Relaxed structures: I41/amd ZrSiO4(110) on P42/mbc SeO2(100)

3 cells of ZrSiO4(110) on 2 of SeO2(100), with [1-13] along [01-1]; the film is strained by +4.3% and −4.8% in the plane and +0.0% along its normal. The learned potential PET-MAD placed the film on the substrate, for up to three pairs of terminations. DFT then relaxed up to 6 Å on each side of the interface, with the rest of the substrate held and the rest of the film rigid, and the same atoms of each slab alone.

The interface (176 O, 40 Se, 24 Si and 24 Zr atoms), relaxed in r2SCAN+rVV10:
264
Lattice="5.0592 8.2437 0 -5.0592 8.2437 0 0 0 56" pbc="T T F"
O -0.015 2.524 7.538
O -0.015 10.768 7.538
Se -0.011 2.302 9.111
Se -0.011 10.546 9.111
O -3.808 9.204 9.296
O -1.265 9.197 9.311
O 1.252 9.204 9.296
O 3.795 9.197 9.311
O -2.523 11.926 9.469
O 2.537 11.926 9.469
Se -2.531 5.262 9.828
Se 2.529 5.262 9.828
Se -2.543 9.311 10.534
Se 2.516 9.311 10.534
O 1.21 5.241 11.036
O -2.547 7.723 10.994
O 2.512 7.723 10.994
O 1.21 13.484 11.036
O -1.248 5.259 11.082
O -1.248 13.502 11.082
Se -0.01 6.588 11.217
Se -0.01 14.831 11.217
O -0.004 1.466 11.881
O -0.004 9.709 11.881
O 0.01 6.756 12.828
O 0.01 14.999 12.828
Se -0.001 1.723 13.485
O -1.268 3.016 13.548
O 1.27 3.013 13.545
Se -0.001 9.966 13.485
O -1.268 11.26 13.548
O 1.27 11.256 13.545
O -2.53 8.746 13.834
O 2.53 8.746 13.834
Se -2.53 7.13 14.118
Se 2.53 7.13 14.118
Se -2.53 11.251 14.836
Se 2.53 11.251 14.836
O -2.53 4.624 15.12
O 2.53 4.624 15.12
Se 0 5.824 15.424
O -3.794 7.114 15.408
O -1.265 7.114 15.408
O 1.265 7.114 15.408
O 3.794 7.114 15.408
Se 0 14.068 15.424
O 0 2.704 16.035
O 0 10.948 16.035
O 0 5.539 17.04
O 0 13.783 17.04
Se 0 2.42 17.652
O -3.794 9.374 17.668
O -1.265 9.374 17.668
O 1.265 9.374 17.668
O 3.794 9.374 17.668
Se 0 10.664 17.652
O -2.53 11.863 17.955
O 2.53 11.863 17.955
Se -2.53 5.236 18.24
Se 2.53 5.236 18.24
Se -2.53 9.358 18.958
Se 2.53 9.358 18.958
O -2.53 7.741 19.242
O 2.53 7.741 19.242
O -1.265 5.252 19.53
O 1.265 5.252 19.53
Se 0 6.542 19.546
O -1.265 13.496 19.53
O 1.265 13.496 19.53
Se 0 14.786 19.546
O 0 1.418 20.157
O 0 9.661 20.157
O 0 6.826 21.162
O 0 15.07 21.162
Se 0 1.702 21.774
O -1.265 2.992 21.79
O 1.265 2.992 21.79
Se 0 9.946 21.774
O -1.265 11.236 21.79
O 1.265 11.236 21.79
O -2.53 8.746 22.077
O 2.53 8.746 22.077
Se -2.53 7.13 22.362
Se 2.53 7.13 22.362
Se -2.53 11.251 23.08
Se 2.53 11.251 23.08
O -2.525 4.613 23.364
O 2.531 4.61 23.377
Se 0.004 5.812 23.625
O -1.262 7.106 23.635
O 1.261 7.111 23.633
O 3.793 7.133 23.65
O -3.787 7.124 23.66
Se -0.005 14.091 23.695
O 0.068 2.59 24.379
O 0.005 10.896 24.386
O 0.002 5.476 25.21
O -0.018 13.832 25.304
Se -0.068 2.4 25.985
O -1.372 9.418 26.001
O 3.69 9.396 25.974
Se -0.104 10.694 25.996
O 2.438 11.776 26.123
O -3.983 9.255 26.279
O 1.072 9.316 26.261
O -2.547 11.812 26.252
Se -2.621 5.136 26.466
Se 2.534 5.175 26.59
Se 2.496 9.285 27.338
Se -2.56 9.23 27.37
O -2.462 7.615 27.458
O 2.519 7.679 27.519
O -1.252 5.094 27.602
O 1.182 5.164 27.741
Se -0.082 6.48 27.716
O 1.23 13.261 27.79
O -1.294 13.328 27.91
Se 0.024 14.538 28.144
O -0.166 6.889 29.283
O 0.113 14.469 29.763
O -3.485 8.552 30.014
O -1.834 10.734 30.127
O -1.97 5.246 30.23
O 1.57 11.132 30.171
O 3.124 8.01 30.266
O 1.769 5.496 30.388
Si -2.668 9.6 30.966
Si 2.374 12.288 31.025
Si 2.405 6.793 31.099
Zr -0.145 5.475 31.186
Zr 4.943 8.121 31.211
Zr -0.141 10.935 31.277
O -1.312 3.636 31.883
O 1.026 7.205 31.939
O -1.35 9.166 31.899
O -3.993 9.927 31.918
O 1.061 12.629 32
O 3.718 6.492 32.069
O -1.279 6.516 32.635
O -4.001 7.059 32.576
O 3.784 9.265 32.621
O 1.021 9.81 32.618
O -1.327 12.05 32.607
O 0.974 4.347 32.663
Si 2.364 4.068 33.448
Si -2.656 6.795 33.442
Si 2.406 9.538 33.432
Zr -0.142 2.682 33.464
Zr -0.139 8.171 33.478
Zr -0.142 13.675 33.49
O -3.124 5.557 34.341
O -2.219 8.063 34.319
O 1.944 8.288 34.325
O 2.836 10.808 34.312
O -3.116 11.033 34.319
O 2.838 5.297 34.358
O 0.311 1.182 34.94
O -0.6 4.172 34.946
O 0.309 6.682 34.943
O -0.589 9.673 34.935
O 0.308 12.174 34.941
O -0.583 15.165 34.943
Si -0.141 5.427 35.841
Zr 2.388 6.802 35.784
Si 4.918 8.175 35.841
Zr -2.671 9.549 35.784
Si -0.141 10.922 35.841
Zr 2.388 12.297 35.784
O 1.215 5.181 36.688
O -1.498 5.672 36.687
O -3.844 7.929 36.688
O 3.562 8.42 36.687
O 1.215 10.677 36.688
O -1.498 11.168 36.687
O 1.215 2.434 37.25
O 1.215 7.93 37.25
O 1.215 13.426 37.25
O -1.497 2.924 37.251
O -1.497 8.42 37.251
O -1.497 13.916 37.251
Si -0.141 2.678 38.097
Si -0.141 8.174 38.097
Si -0.141 13.67 38.097
Zr 2.388 4.054 38.154
Zr -2.671 6.802 38.154
Zr 2.388 9.55 38.154
O -0.594 1.428 38.998
O 0.31 3.929 38.999
O -0.594 6.924 38.998
O 0.31 9.424 38.999
O -0.594 12.42 38.998
O 0.31 14.92 38.999
O -2.219 5.302 39.609
O 1.935 5.551 39.61
O 2.841 8.05 39.609
O -3.124 8.299 39.61
O -2.219 10.798 39.609
O 1.935 11.047 39.61
Zr -0.141 5.428 40.455
Si 2.389 6.801 40.512
Zr 4.918 8.175 40.455
Si -2.671 9.549 40.512
Zr -0.142 10.923 40.455
Si 2.389 12.296 40.512
O -1.315 3.807 41.359
O 3.744 6.555 41.359
O 1.032 7.046 41.358
O -1.315 9.303 41.359
O -4.027 9.794 41.358
O 1.032 12.542 41.358
O 1.033 4.298 41.922
O -1.314 6.556 41.921
O -4.027 7.046 41.922
O 3.745 9.304 41.921
O 1.033 9.794 41.922
O -1.315 12.052 41.921
Zr -0.141 2.68 42.825
Si 2.389 4.052 42.769
Si -2.671 6.8 42.769
Zr -0.141 8.176 42.825
Si 2.389 9.548 42.769
Zr -0.141 13.672 42.825
O 2.838 5.304 43.671
O -3.122 5.549 43.669
O -2.221 8.052 43.671
O 1.937 8.297 43.669
O 2.838 10.799 43.671
O -3.122 11.045 43.669
O 0.315 1.185 44.272
O -0.597 4.177 44.272
O 0.315 6.68 44.272
O -0.597 9.672 44.272
O 0.315 12.176 44.272
O -0.597 15.168 44.272
Zr 2.389 6.802 45.138
Zr -2.671 9.55 45.138
Zr 2.389 12.298 45.138
Si -0.141 5.428 45.159
Si 4.918 8.176 45.159
Si -0.141 10.924 45.159
O 1.229 5.142 45.98
O -1.513 5.715 45.977
O -3.831 7.89 45.98
O 3.547 8.463 45.977
O 1.228 10.638 45.98
O -1.513 11.211 45.977
O 1.19 2.275 46.679
O -1.47 3.088 46.681
O 1.19 7.771 46.679
O -1.47 8.584 46.681
O 1.191 13.267 46.679
O -1.47 14.08 46.681
Zr 2.386 4.053 47.353
Zr -2.673 6.801 47.353
Zr 2.386 9.549 47.353
Si -0.141 2.678 47.618
Si -0.141 8.174 47.618
Si -0.141 13.67 47.618
O 0.671 3.835 48.432
O -0.953 7.014 48.426
O 0.671 9.33 48.432
O 4.106 9.761 48.426
O -0.953 12.509 48.426
O 0.671 14.826 48.432

The strained slab of I41/amd ZrSiO4(110) alone (96 O, 24 Si and 24 Zr atoms), relaxed in r2SCAN+rVV10:
144
Lattice="5.0592 8.2437 0 -5.0592 8.2437 0 0 0 32" pbc="T T F"
O -1.878 5.213 6.887
O 1.579 5.622 6.888
O 3.181 7.961 6.887
O -3.48 8.37 6.888
O -1.878 10.709 6.887
O 1.58 11.117 6.888
Si 2.38 6.792 7.693
Si -2.679 9.54 7.693
Si 2.38 12.288 7.693
Zr -0.15 5.418 7.942
Zr 4.909 8.166 7.942
Zr -0.15 10.914 7.942
O -1.346 3.643 8.626
O 3.713 6.391 8.626
O 1.046 7.195 8.624
O -1.346 9.138 8.626
O -4.013 9.943 8.624
O 1.046 12.69 8.624
O 1.007 4.324 9.329
O -1.307 6.513 9.328
O -4.053 7.072 9.329
O 3.753 9.261 9.328
O 1.007 9.82 9.329
O -1.307 12.009 9.328
Si 2.38 4.045 10.146
Si -2.68 6.793 10.146
Si 2.38 9.54 10.146
Zr -0.15 2.67 10.171
Zr -0.15 8.166 10.171
Zr -0.15 13.662 10.171
O 2.832 5.299 11.031
O -3.131 5.538 11.03
O -2.227 8.047 11.031
O 1.928 8.286 11.03
O 2.832 10.795 11.031
O -3.131 11.034 11.03
O 0.301 1.174 11.636
O -0.599 4.166 11.635
O 0.301 6.67 11.636
O -0.599 9.662 11.635
O 0.301 12.165 11.635
O -0.599 15.158 11.635
Si -0.149 5.418 12.537
Zr 2.38 6.793 12.479
Si 4.91 8.166 12.537
Zr -2.679 9.541 12.479
Si -0.149 10.914 12.537
Zr 2.38 12.289 12.479
O 1.207 5.172 13.384
O -1.506 5.663 13.383
O -3.853 7.92 13.384
O 3.553 8.411 13.383
O 1.207 10.668 13.384
O -1.506 11.159 13.383
O 1.207 2.426 13.946
O -1.505 2.915 13.947
O 1.207 7.921 13.946
O -1.505 8.411 13.947
O 1.207 13.417 13.946
O -1.505 13.907 13.947
Si -0.149 2.67 14.793
Zr 2.38 4.046 14.85
Zr -2.679 6.794 14.85
Si -0.149 8.165 14.793
Zr 2.38 9.542 14.85
Si -0.149 13.661 14.793
O -0.602 1.419 15.694
O 0.302 3.92 15.695
O -0.602 6.915 15.694
O 0.302 9.416 15.695
O -0.602 12.411 15.694
O 0.302 14.911 15.695
O -2.227 5.293 16.305
O 1.927 5.543 16.305
O 2.832 8.041 16.305
O -3.132 8.291 16.305
O -2.227 10.789 16.305
O 1.927 11.039 16.305
Zr -0.15 5.419 17.151
Si 2.38 6.792 17.208
Zr 4.91 8.167 17.151
Si -2.679 9.54 17.208
Zr -0.15 10.915 17.151
Si 2.38 12.288 17.208
O -1.323 3.798 18.055
O 3.736 6.546 18.055
O 1.024 7.037 18.054
O -1.323 9.294 18.055
O -4.035 9.785 18.054
O 1.024 12.533 18.054
O 1.024 4.289 18.618
O -1.323 6.548 18.617
O -4.035 7.037 18.618
O 3.736 9.295 18.617
O 1.024 9.785 18.618
O -1.323 12.043 18.617
Zr -0.149 2.672 19.521
Si 2.38 4.043 19.465
Si -2.679 6.791 19.465
Zr -0.149 8.168 19.521
Si 2.38 9.539 19.465
Zr -0.149 13.664 19.521
O 2.83 5.295 20.367
O -3.131 5.54 20.365
O -2.229 8.043 20.367
O 1.929 8.288 20.365
O 2.83 10.791 20.367
O -3.131 11.036 20.365
O 0.307 1.176 20.968
O -0.606 4.168 20.968
O 0.307 6.672 20.968
O -0.605 9.664 20.968
O 0.307 12.168 20.968
O -0.606 15.16 20.968
Zr 2.381 6.793 21.834
Zr -2.679 9.541 21.834
Zr 2.381 12.289 21.834
Si -0.149 5.42 21.855
Si 4.91 8.168 21.855
Si -0.15 10.915 21.855
O 1.22 5.134 22.676
O -1.521 5.707 22.673
O -3.839 7.882 22.676
O 3.538 8.454 22.673
O 1.22 10.629 22.676
O -1.521 11.202 22.673
O 1.182 2.266 23.375
O -1.479 3.08 23.377
O 1.182 7.762 23.375
O -1.479 8.575 23.377
O 1.182 13.258 23.375
O -1.479 14.071 23.377
Zr 2.378 4.045 24.049
Zr -2.681 6.792 24.049
Zr 2.378 9.54 24.049
Si -0.149 2.67 24.314
Si -0.149 8.165 24.314
Si -0.149 13.661 24.314
O 0.663 3.826 25.128
O -0.961 7.005 25.122
O 0.663 9.322 25.128
O 4.098 9.753 25.122
O -0.961 12.501 25.122
O 0.663 14.818 25.128
